Relaxed structures from a DFT study of these cases:
- W on Ga's site near the interface of amorphous Al2O3 on amorphous InGaZnO4
- W on Ga's site with added H near the interface of amorphous Al2O3 on amorphous InGaZnO4

They can include metastable forms and reference structures, such as a clean host or a free molecule. Learned potentials proposed many of the starting structures, and made any amorphous part.

A periodic cell (Al52Ga19In20O158WZn20, charge +2, net moment 1 μB), relaxed in r2SCAN:
270
Lattice="11 0 0 0 11 0 0 0 25.6374" pbc="T T T"
O 7.568 9.477 0.233
Ga 8.295 3.753 0.312
O 0.278 9.921 0.253
In 2.576 3.946 0.504
O 5.693 7.177 0.648
Zn 6.955 0.254 0.677
Zn 3.551 0.529 0.69
In 9.411 9.09 1.046
Ga 5.699 5.298 1.065
O 8.976 5.322 1.104
In 3.575 7.505 1.086
O 1.392 7.72 1.149
O 5.856 3.229 1.174
In 10.95 6.145 1.163
O 3.846 5.372 1.353
O 9.084 2.654 1.597
Zn 10.981 2.906 1.636
O 3.343 9.82 1.628
O 3.112 2.196 1.659
O 0.433 0.988 1.752
Zn 1.467 9.645 1.841
O 0.946 4.471 2.181
O 5.826 0.276 2.36
O 8.798 10.62 2.44
O 9.647 7.554 2.54
Ga 5.773 2.108 2.558
O 6.413 5.551 2.853
Zn 8.474 5.815 2.962
Ga 10.367 0.321 3.071
O 4.307 7.698 3.09
Ga 2.837 2.011 3.442
Zn 8.827 2.892 3.482
O 0.403 9.753 3.496
In 4.273 9.88 3.514
O 1.05 6.726 3.727
O 7.142 2.1 3.816
O 4.591 2.697 3.899
Zn 4.981 4.693 3.896
Ga 1.348 4.886 3.956
Ga 10.744 8.009 3.96
In 7.366 10.906 4.078
Zn 2.873 7.133 4.246
O 2.943 0.388 4.256
O 9.424 4.529 4.25
In 6.06 7.314 4.254
O 1.672 3.028 4.393
O 10.114 1.502 4.468
O 6.034 9.369 4.472
O 3.236 5.211 4.576
O 7.959 6.86 4.972
Zn 1.589 10.19 5.034
O 2.947 8.832 5.13
Ga 5.756 2.417 5.444
O 8.761 10.073 5.438
O 6.245 4.216 5.495
Zn 0.096 3.005 5.615
O 10.694 8.19 5.776
O 6.563 0.87 5.902
O 0.869 4.922 5.892
In 8.377 4.971 5.971
O 5.118 6.851 6.139
In 2.786 4.042 6.335
In 9.753 0.59 6.413
In 8.673 8.235 6.509
O 4.188 2.419 6.632
Zn 0.341 6.569 6.676
O 0.815 10.793 6.73
In 3.87 8.277 6.922
Zn 2.745 0.924 7.022
O 9.701 2.725 7.01
Zn 5.715 5.293 7.101
O 1.519 2.538 7.172
O 9.479 6.316 7.326
O 4.158 10.374 7.275
O 1.75 7.697 7.599
In 6.392 10.813 7.62
O 7.063 8.796 7.742
O 7.409 4.6 7.873
Ga 0.778 9.312 7.851
O 4.068 4.651 8.041
O 8.461 0.472 8.09
Ga 4.434 2.636 8.548
In 8.097 2.635 8.497
O 6.123 1.902 8.636
O 10.139 9.062 8.711
In 0.275 3.047 8.774
Zn 8.771 5.591 8.983
O 3.33 1.141 9.077
O 4.225 8.274 9.094
Ga 3.883 10.209 9.153
O 1.961 9.753 9.314
Zn 2.083 7.629 9.55
In 6.386 8.156 9.587
O 10.986 1.204 9.707
O 9.492 3.852 9.664
O 5.705 10.404 9.74
Ga 4.295 5.254 9.813
In 9.419 10.895 9.883
O 1.735 3.925 10.021
O 5.896 6.11 10.017
Zn 1.698 0.515 10.127
O 8.34 7.106 10.219
O 4.498 3.453 10.315
Ga 9.994 7.968 10.308
O 0.438 6.87 10.396
Zn 6.202 1.208 10.508
O 8.125 1.482 10.549
O 3.14 6.418 10.733
Ga 2.938 3.036 11.235
Zn 7.207 5.732 11.39
O 9.893 9.483 11.391
In 1.094 5.237 11.578
Ga 4.041 7.75 11.638
O 2.293 1.407 11.733
In 9.207 2.784 11.698
O 5.772 8.588 11.746
O 3.273 9.515 11.749
O 5.277 1.268 12.182
O 0.034 3.401 12.334
Zn 4.927 10.434 12.293
O 8.185 4.502 12.366
O 2.87 4.329 12.537
O 10.202 0.848 12.821
O 5.879 6.339 12.866
Ga 0.965 1.469 12.978
Ga 10.554 9.911 13.104
O 0.703 8.337 13.344
O 3.66 7.567 13.448
Ga 2.4 9.162 13.37
Zn 4.347 4.976 13.496
O 0.364 5.598 13.507
O 8.031 7.928 13.459
W 6.337 7.982 13.564
Ga 5.945 2.055 13.665
O 7.809 2.164 13.716
O 5.882 3.851 13.939
O 1.353 10.736 13.868
Al 7.753 4.092 14.04
O 5.982 9.891 14.021
Al 0.056 3.979 14.143
O 1.044 2.527 14.396
Al 0.562 6.988 14.49
O 9.513 9.99 14.605
In 9.249 1.101 14.888
O 9.409 3.763 14.854
O 7.45 5.564 15.094
O 3.068 9.262 15.137
O 5.277 1.392 15.301
O 5.747 7.603 15.342
O 4.152 5.718 15.383
Al 3.606 7.516 15.372
O 1.962 6.717 15.486
O 10.176 7.2 15.52
Al 6.08 10.82 15.595
Al 1.868 10.426 15.707
O 3.084 3.411 15.855
Al 5.828 5.639 15.949
O 0.648 4.285 16.03
Al 9.815 8.929 15.972
Al 1.42 2.522 16.133
Al 2.428 5.052 16.073
Al 8.653 6.458 16.094
O 7.705 0.256 16.174
O 2.241 0.986 16.308
Al 4.579 2.695 16.421
O 8.233 8.212 16.443
O 0.423 9.616 16.408
O 10.533 1.869 16.476
Al 9.795 3.548 16.699
O 5.755 4.03 16.798
O 5.503 9.692 16.812
Al 6.581 8.236 17.038
O 8.069 2.723 17.226
O 8.898 5.097 17.218
O 3.853 7.652 17.282
O 6.611 6.395 17.428
Al 7.287 4.217 17.68
O 2.685 10.136 17.701
Al 7.841 1.062 17.769
O 2.46 5.234 17.832
O 4.28 1.871 17.929
Al 4.148 9.284 17.878
O 1.527 2.584 18.06
Al 0.935 9.554 18.142
Al 2.604 1.018 18.177
Al 2.709 6.858 18.406
O 10.297 3.489 18.511
O 1.347 7.913 18.586
O 6.447 0.479 18.668
O 9.295 0.763 18.728
Al 10.855 1.769 18.674
Al 1.146 4.296 18.688
O 10.191 9.076 18.674
O 0.858 0.211 18.835
O 6.77 8.491 18.785
O 0.098 5.722 18.928
Al 7.196 6.754 19.202
Al 9.447 5.016 19.27
Al 10.672 7.416 19.334
O 7.464 4.689 19.364
O 8.928 6.794 19.366
Al 5.088 1.47 19.502
O 4.532 9.304 19.646
Al 9.445 10.293 19.71
O 3.311 0.851 19.907
Al 6.358 9.947 19.855
O 3.465 6.707 19.982
O 1.891 4.227 20.362
O 5.941 6.354 20.381
O 0.434 1.921 20.456
O 5.971 2.764 20.462
O 7.964 10.202 20.568
Al 0.958 0.201 20.744
Al 6.134 4.584 20.821
Al 4.845 7.735 20.786
O 2.023 9.737 20.847
O 5.534 0.32 20.908
O 9.773 4.675 20.985
Al 3.725 10.422 20.986
Al 2.95 5.454 21.107
O 0.088 7.45 21.054
O 10.419 10.402 21.124
Al 1.299 2.984 21.502
O 6.2 8.756 21.483
O 4.378 4.546 21.655
Al 6.59 1.626 21.839
Al 1.641 8.167 21.804
Al 0.059 5.76 21.866
O 3.604 8.277 22.016
O 1.834 6.282 22.188
Al 7.58 9.602 22.186
O 8.253 2.323 22.265
O 7.177 4.836 22.317
Al 8.851 4.17 22.418
O 2.696 2.443 22.512
O 0.999 0.481 22.55
O 0.471 3.986 22.66
O 3.849 10.915 22.787
Al 4.141 3.35 22.938
Al 10.6 10.25 22.905
O 6.971 0.091 23.036
O 9.06 9.072 23.02
O 5.603 2.376 23.142
O 9.78 5.919 23.13
Al 2.466 0.852 23.331
O 0.766 8.87 23.296
O 5.016 6.446 23.569
Al 4.139 7.918 23.646
Al 6.569 5.764 23.71
Al 9.276 7.452 23.782
Al 5.334 10.828 23.767
Al 8.704 1.715 23.887
O 10 0.532 24.212
O 9.318 3.528 24.211
O 7.571 7.167 24.198
Al 0.101 3.946 24.347
O 5.355 9.122 24.266
O 4.064 3.478 24.701
O 2.827 8.048 24.781
O 2.148 0.535 24.99
Al 5.713 2.637 25.03
Al 1.046 8.4 25.028
O 6.695 4.612 25.096
O 7.499 1.951 25.189
O 1.003 5.16 25.225
O 10.271 7.664 25.242
Al 6.556 8.223 25.211
O 5.194 0.81 25.253
O 0.597 2.588 25.355
Al 0.446 0.754 25.52

A periodic cell (Al52Ga19In20O158WZn20, charge +2, net moment 1 μB), relaxed in r2SCAN:
270
Lattice="11 0 0 0 11 0 0 0 25.6374" pbc="T T T"
O 7.574 9.498 0.219
O 0.289 9.936 0.238
Ga 8.307 3.749 0.308
In 2.581 3.94 0.533
O 5.705 7.185 0.626
Zn 6.981 0.275 0.724
Zn 3.579 0.545 0.718
Ga 5.704 5.3 1.047
In 9.419 9.112 1.019
O 9.001 5.319 1.07
In 3.591 7.519 1.068
O 1.415 7.738 1.135
O 5.866 3.247 1.178
In 10.975 6.156 1.16
O 3.854 5.386 1.341
O 9.094 2.652 1.598
O 3.163 2.191 1.729
Zn 10.986 2.913 1.655
O 3.311 9.892 1.714
O 0.44 0.992 1.759
Zn 1.445 9.648 1.845
O 0.969 4.473 2.159
O 5.801 0.318 2.366
O 8.774 10.655 2.402
O 9.647 7.566 2.482
Ga 5.716 2.144 2.573
O 6.42 5.566 2.822
Zn 8.49 5.812 2.915
Ga 10.345 0.335 3.061
O 4.312 7.725 3.051
Ga 2.838 2.01 3.511
Zn 8.827 2.896 3.484
O 0.357 9.747 3.481
In 4.223 9.896 3.596
O 1.004 6.699 3.686
O 7.122 2.14 3.809
Zn 4.97 4.749 3.906
Ga 10.694 7.981 3.946
O 4.581 2.717 3.968
Ga 1.298 4.861 3.97
Zn 2.852 7.101 4.136
In 6.142 7.381 4.117
In 7.353 10.958 4.062
O 9.453 4.539 4.207
O 1.585 3.004 4.34
O 6.034 9.419 4.441
O 2.931 0.448 4.503
O 10.071 1.491 4.477
O 3.199 5.199 4.561
O 8.044 6.912 4.864
O 2.903 8.78 5.083
Zn 1.5 10.085 5.053
O 6.3 4.277 5.429
O 8.714 10.052 5.409
Ga 5.822 2.482 5.463
Zn 0.157 2.942 5.676
O 10.696 8.179 5.753
O 6.594 0.917 5.923
O 0.84 4.896 5.904
In 8.39 5.037 5.899
O 5.269 6.92 5.965
In 9.763 0.518 6.393
In 2.796 4.149 6.421
In 8.673 8.237 6.508
Zn 2.885 0.899 6.701
O 4.304 2.584 6.742
Zn 0.337 6.558 6.702
O 0.775 10.741 6.727
In 3.837 8.099 6.843
Zn 5.751 5.354 7.007
O 1.663 2.485 7.141
O 9.854 2.606 7.135
O 4.191 10.343 7.128
O 9.444 6.329 7.297
O 1.733 7.639 7.613
In 6.429 10.736 7.57
O 3.923 5.336 7.741
O 7.446 4.527 7.802
O 7.114 8.763 7.809
Ga 0.807 9.264 7.858
O 8.491 0.444 8.073
In 8.159 2.632 8.508
Ga 4.456 2.346 8.608
O 6.197 1.807 8.684
O 10.121 9.06 8.654
In 0.371 2.829 8.779
Zn 8.709 5.595 8.943
O 4.249 8.214 8.902
Ga 3.847 10.113 8.971
O 3.343 0.974 9.112
O 1.97 9.659 9.289
Ga 4.296 5.405 9.518
In 6.299 8.117 9.636
O 9.659 3.977 9.73
Zn 2.177 7.662 9.679
O 5.64 10.324 9.716
In 9.569 10.893 9.801
O 0.227 1.077 9.877
O 5.983 6.021 9.881
O 4.285 3.573 9.994
O 1.546 4.053 10.028
O 8.331 7.063 10.241
O 0.367 6.928 10.338
Ga 9.921 8.008 10.253
Zn 1.952 0.315 10.474
Zn 6.348 1.05 10.487
O 8.237 1.463 10.467
O 3.229 6.377 10.655
Ga 2.827 3.356 11.162
In 0.136 5.084 11.209
Zn 7.145 5.688 11.404
O 9.861 9.503 11.365
O 3.002 9.928 11.693
O 2.38 1.724 11.816
O 6.001 8.738 11.778
Zn 4.827 10.314 11.824
In 9.09 2.572 11.908
O 5.474 1.071 12.168
Ga 3.937 6.255 12.323
O 10.894 3.351 12.371
O 8.134 4.425 12.372
O 3.248 4.531 12.553
O 5.775 6.343 12.781
O 10.241 0.837 12.865
Ga 1.024 1.47 13.002
Ga 10.583 9.891 13.059
O 0.384 5.579 13.34
O 0.749 8.372 13.274
Ga 2.469 9.199 13.269
O 3.656 7.66 13.438
O 7.994 7.766 13.468
W 6.324 8.092 13.489
Ga 6.038 1.833 13.682
O 7.895 2.076 13.763
O 1.329 10.773 13.891
O 5.894 3.637 13.952
Al 0.056 4.021 14.122
Al 7.715 4.054 14.065
Zn 4.035 4.021 14.16
O 6.185 9.851 14.187
Al 0.586 6.973 14.335
O 1.152 2.631 14.35
O 9.5 9.911 14.545
In 9.306 0.977 14.937
O 9.41 3.844 14.854
O 7.388 5.504 15.095
O 3.065 9.28 15.104
Al 3.601 7.533 15.347
O 5.691 7.548 15.333
O 5.337 1.333 15.378
O 4.083 5.685 15.387
O 1.931 6.727 15.421
O 10.189 7.158 15.381
Al 1.855 10.419 15.673
Al 6.156 10.781 15.708
O 3.162 3.395 15.825
Al 5.773 5.699 15.926
Al 9.826 8.858 15.906
O 0.691 4.303 16.007
Al 8.682 6.407 15.968
Al 1.378 2.513 16.12
Al 2.386 5.103 16.097
O 7.782 0.231 16.262
O 2.213 0.986 16.305
O 10.537 1.903 16.409
O 8.254 8.13 16.416
O 0.396 9.612 16.398
Al 4.651 2.643 16.496
Al 9.747 3.553 16.691
O 5.728 4.044 16.789
O 5.516 9.65 16.861
Al 6.588 8.18 17.014
O 8.048 2.77 17.218
O 8.91 5.133 17.195
O 3.811 7.641 17.273
O 6.577 6.351 17.453
Al 7.269 4.309 17.645
O 2.678 10.134 17.703
Al 7.856 1.116 17.815
O 2.454 5.233 17.843
Al 4.133 9.262 17.879
O 4.253 1.858 17.976
O 1.524 2.596 18.046
Al 0.917 9.556 18.134
Al 2.584 0.997 18.186
Al 2.697 6.862 18.423
O 10.294 3.495 18.494
O 1.331 7.914 18.582
O 6.445 0.505 18.666
Al 10.871 1.795 18.732
Al 1.143 4.303 18.704
O 10.194 9.09 18.706
O 0.858 0.224 18.834
O 9.313 0.814 18.761
O 6.799 8.478 18.768
O 0.097 5.724 18.941
Al 7.206 6.757 19.211
Al 9.443 5.018 19.283
Al 10.664 7.423 19.349
O 7.48 4.684 19.358
O 8.933 6.79 19.402
Al 5.075 1.456 19.539
O 4.544 9.29 19.64
Al 9.459 10.32 19.722
Al 6.369 9.935 19.837
O 3.288 0.828 19.937
O 3.469 6.711 19.988
O 1.906 4.232 20.367
O 5.944 6.344 20.379
O 0.464 1.935 20.473
O 5.971 2.757 20.475
O 7.968 10.222 20.559
Al 0.992 0.205 20.753
Al 6.146 4.578 20.821
Al 4.863 7.731 20.784
O 2.019 9.72 20.84
O 5.536 0.301 20.911
O 9.794 4.655 20.989
Al 3.73 10.384 21.009
Al 2.966 5.457 21.118
O 0.093 7.446 21.065
O 10.431 10.44 21.134
Al 1.328 2.994 21.522
O 6.227 8.746 21.465
O 4.39 4.545 21.664
Al 6.6 1.622 21.849
Al 1.643 8.168 21.805
Al 0.073 5.757 21.873
O 3.628 8.314 22.004
O 1.854 6.296 22.194
Al 7.593 9.609 22.177
O 8.261 2.326 22.266
O 7.188 4.84 22.313
Al 8.86 4.174 22.424
O 2.718 2.449 22.524
O 1.031 0.483 22.558
O 0.504 4.004 22.671
O 3.865 10.917 22.801
Al 10.616 10.265 22.91
O 6.983 0.096 23.032
Al 4.157 3.358 22.956
O 9.074 9.082 23.012
O 9.785 5.919 23.124
O 5.613 2.375 23.151
Al 2.492 0.86 23.349
O 0.78 8.88 23.291
O 5.027 6.463 23.54
Al 4.159 7.94 23.636
Al 6.578 5.775 23.702
Al 9.291 7.459 23.773
Al 5.352 10.843 23.781
Al 8.719 1.723 23.888
O 10.02 0.547 24.211
O 9.34 3.529 24.205
O 7.585 7.176 24.187
O 5.377 9.133 24.256
Al 0.121 3.96 24.357
O 4.07 3.475 24.719
O 2.851 8.086 24.775
O 2.174 0.556 25.011
Al 5.727 2.642 25.04
Al 1.06 8.413 25.021
O 6.7 4.616 25.082
O 7.514 1.964 25.191
O 1.026 5.179 25.219
O 10.291 7.675 25.226
Al 6.575 8.235 25.202
O 5.212 0.818 25.267
O 0.622 2.603 25.367
Al 0.467 0.77 25.528

A periodic cell (Al52Ga19In20O158WZn20, charge +1, net moment 2 μB), relaxed in r2SCAN:
270
Lattice="11 0 0 0 11 0 0 0 25.6374" pbc="T T T"
O 7.579 9.493 0.21
O 0.288 9.932 0.242
Ga 8.312 3.764 0.307
In 2.579 3.952 0.512
Zn 7.009 0.271 0.748
Zn 3.571 0.547 0.712
O 5.703 7.188 0.651
In 9.415 9.111 1.032
Ga 5.697 5.302 1.068
O 8.979 5.345 1.072
In 3.583 7.522 1.099
O 5.848 3.245 1.167
In 10.957 6.16 1.171
O 1.402 7.738 1.151
O 3.845 5.388 1.338
O 9.095 2.679 1.603
O 0.41 0.988 1.747
O 3.094 2.201 1.68
Zn 10.995 2.914 1.651
O 3.316 9.861 1.671
Zn 1.443 9.658 1.859
O 0.94 4.495 2.169
O 5.802 0.312 2.378
O 8.732 10.67 2.388
O 9.607 7.575 2.516
Ga 5.738 2.147 2.565
O 6.388 5.575 2.852
Zn 8.43 5.847 2.915
Ga 10.307 0.345 3.051
O 4.267 7.721 3.1
Ga 2.812 2.042 3.473
Zn 8.819 2.926 3.49
O 0.329 9.762 3.478
In 4.203 9.911 3.573
O 0.986 6.736 3.704
O 7.114 2.166 3.811
O 4.56 2.737 3.89
Zn 4.936 4.747 3.929
Ga 1.285 4.897 3.971
Ga 10.673 8.009 3.966
In 7.314 10.955 4.09
O 9.371 4.595 4.222
Zn 2.816 7.138 4.239
O 1.573 3.037 4.338
In 6.014 7.354 4.268
O 2.878 0.436 4.354
O 10.053 1.508 4.453
O 5.976 9.418 4.498
O 3.162 5.219 4.566
O 7.918 6.94 4.961
Zn 1.486 10.173 5.041
O 2.871 8.845 5.114
O 8.727 10.077 5.391
Ga 5.74 2.497 5.452
O 6.151 4.315 5.51
Zn 0.1 2.977 5.636
O 10.643 8.193 5.773
O 6.576 0.95 5.908
O 0.82 4.944 5.912
In 8.284 5.039 5.916
O 5.02 6.849 6.094
In 9.707 0.567 6.408
In 2.767 4.131 6.396
In 8.623 8.28 6.535
O 4.149 2.44 6.552
Zn 0.258 6.58 6.721
O 0.739 10.782 6.736
Zn 2.757 0.966 6.841
In 3.815 8.286 6.908
O 9.741 2.64 7.029
O 1.508 2.551 7.126
O 4.121 10.415 7.201
Zn 5.661 5.387 7.269
O 9.374 6.364 7.342
O 1.693 7.716 7.614
In 6.306 10.893 7.628
O 7.46 4.452 7.757
O 7.012 8.903 7.753
Ga 0.725 9.317 7.882
O 8.404 0.449 8.096
O 3.98 4.551 8.122
In 8.086 2.586 8.467
Ga 4.351 2.681 8.493
O 6.056 1.933 8.576
In 0.237 3.028 8.729
O 10.067 9.055 8.705
O 3.225 1.198 8.991
Zn 8.588 5.557 8.96
O 4.147 8.368 9.037
O 5.903 6.133 9.131
Ga 3.773 10.281 9.063
O 1.89 9.806 9.328
In 6.307 8.137 9.527
O 9.467 3.863 9.639
Zn 2.146 7.655 9.575
O 10.851 1.229 9.745
O 5.509 10.548 9.807
In 9.304 10.879 9.916
Zn 1.602 0.602 10.04
O 1.687 3.816 10.026
Ga 4.573 5.236 10.034
O 8.289 7.051 10.242
Ga 9.954 7.918 10.266
O 4.554 3.35 10.359
O 0.431 6.876 10.371
Zn 6.059 1.48 10.514
O 8.029 1.523 10.552
O 3.11 6.361 10.683
Ga 2.933 2.988 11.216
O 9.782 9.418 11.379
In 1.142 5.226 11.506
In 9.206 2.839 11.602
O 2.283 1.337 11.701
Zn 7.396 6.015 11.729
Ga 4.227 7.459 11.708
O 5.855 8.583 11.676
O 5.396 5.843 11.76
O 3.298 9.201 11.779
Zn 4.934 10.358 11.799
O 5.249 1.165 12.235
O 0.037 3.321 12.332
O 8.198 4.462 12.432
O 2.83 4.249 12.553
O 10.204 0.764 12.808
Ga 0.933 1.482 12.928
Ga 10.492 9.867 13.052
Zn 4.469 4.841 13.329
O 7.729 7.383 13.27
O 0.725 8.343 13.284
Ga 2.345 9.306 13.3
O 0.349 5.568 13.426
O 4.385 7.491 13.583
Ga 5.969 1.922 13.702
W 6.239 8.193 13.679
O 7.829 2.085 13.796
O 5.908 3.743 13.948
O 1.374 10.767 13.903
Al 0.073 3.956 14.123
Al 7.767 3.984 14.083
O 6.23 10.01 14.173
O 1.014 2.471 14.4
Al 0.603 6.959 14.399
O 9.488 9.905 14.577
In 9.315 1.052 14.901
O 9.443 3.737 14.881
O 3.08 9.168 15.021
O 7.451 5.459 15.15
O 2.055 6.678 15.314
O 5.355 1.378 15.401
O 4.202 5.65 15.372
O 10.22 7.162 15.438
Al 3.722 7.462 15.386
O 5.825 7.579 15.536
Al 1.935 10.377 15.716
O 3.117 3.361 15.847
Al 6.203 10.86 15.754
Al 9.859 8.875 15.944
O 0.704 4.281 15.986
Al 2.493 5.022 16.006
Al 5.847 5.652 15.997
Al 8.709 6.403 16.04
Al 1.458 2.502 16.117
O 7.841 0.251 16.288
O 2.261 0.954 16.312
Al 4.627 2.703 16.445
O 0.453 9.58 16.393
O 10.564 1.855 16.518
O 8.31 8.142 16.469
Al 9.82 3.538 16.712
O 5.768 4.034 16.857
O 5.564 9.696 16.898
Al 6.654 8.202 17.073
O 8.982 5.119 17.239
O 8.106 2.775 17.272
O 3.852 7.636 17.281
O 6.678 6.321 17.516
O 2.718 10.094 17.647
Al 7.319 4.297 17.693
Al 7.916 1.122 17.838
O 2.473 5.239 17.778
O 4.306 1.861 17.945
Al 4.183 9.255 17.894
O 1.577 2.577 18.054
Al 0.953 9.544 18.133
Al 2.642 1.006 18.166
Al 2.722 6.839 18.406
O 10.366 3.498 18.517
O 1.373 7.912 18.594
O 6.504 0.504 18.692
Al 10.917 1.771 18.668
Al 1.192 4.292 18.673
O 10.226 9.082 18.7
O 0.915 0.199 18.828
O 9.354 0.799 18.799
O 6.833 8.472 18.819
O 0.159 5.726 18.969
Al 9.504 5.01 19.287
Al 7.256 6.739 19.252
O 7.53 4.676 19.408
O 8.983 6.786 19.423
Al 10.708 7.419 19.361
Al 5.118 1.465 19.508
O 4.571 9.288 19.654
Al 9.483 10.3 19.733
O 3.344 0.822 19.904
Al 6.4 9.943 19.861
O 3.503 6.694 19.972
O 1.949 4.216 20.348
O 5.979 6.344 20.41
O 0.495 1.913 20.454
O 5.992 2.757 20.479
O 7.999 10.208 20.587
Al 1.007 0.195 20.748
Al 6.175 4.572 20.832
Al 4.883 7.726 20.795
O 5.561 0.308 20.915
O 2.064 9.728 20.858
O 9.824 4.653 21.003
Al 3.766 10.411 21
Al 2.991 5.448 21.106
O 0.123 7.456 21.079
O 10.465 10.4 21.136
Al 1.346 2.987 21.498
O 6.235 8.752 21.492
O 4.415 4.544 21.667
Al 1.676 8.166 21.817
Al 6.611 1.619 21.85
Al 0.098 5.756 21.877
O 3.64 8.27 22.02
O 1.876 6.278 22.185
Al 7.608 9.603 22.201
O 8.273 2.316 22.268
O 7.209 4.832 22.33
Al 8.877 4.162 22.421
O 2.738 2.432 22.503
O 1.038 0.476 22.558
O 0.535 3.991 22.668
O 3.883 10.911 22.801
Al 4.169 3.349 22.947
Al 10.636 10.253 22.913
O 6.995 0.091 23.049
O 9.092 9.074 23.026
O 9.814 5.918 23.135
O 5.628 2.373 23.154
Al 2.501 0.852 23.342
O 0.801 8.872 23.304
O 5.041 6.446 23.574
Al 6.593 5.764 23.715
Al 4.163 7.916 23.655
Al 9.302 7.451 23.785
Al 5.363 10.83 23.795
Al 8.721 1.715 23.893
O 10.025 0.541 24.209
O 9.346 3.527 24.201
O 7.594 7.17 24.197
Al 0.127 3.958 24.348
O 5.374 9.12 24.269
O 4.072 3.472 24.706
O 2.851 8.058 24.789
O 2.171 0.546 25
Al 5.728 2.635 25.041
Al 1.065 8.407 25.037
O 6.71 4.616 25.097
O 7.521 1.961 25.198
O 1.016 5.18 25.223
O 10.291 7.673 25.242
Al 6.574 8.224 25.215
O 5.217 0.813 25.274
O 0.62 2.601 25.36
Al 0.465 0.767 25.522
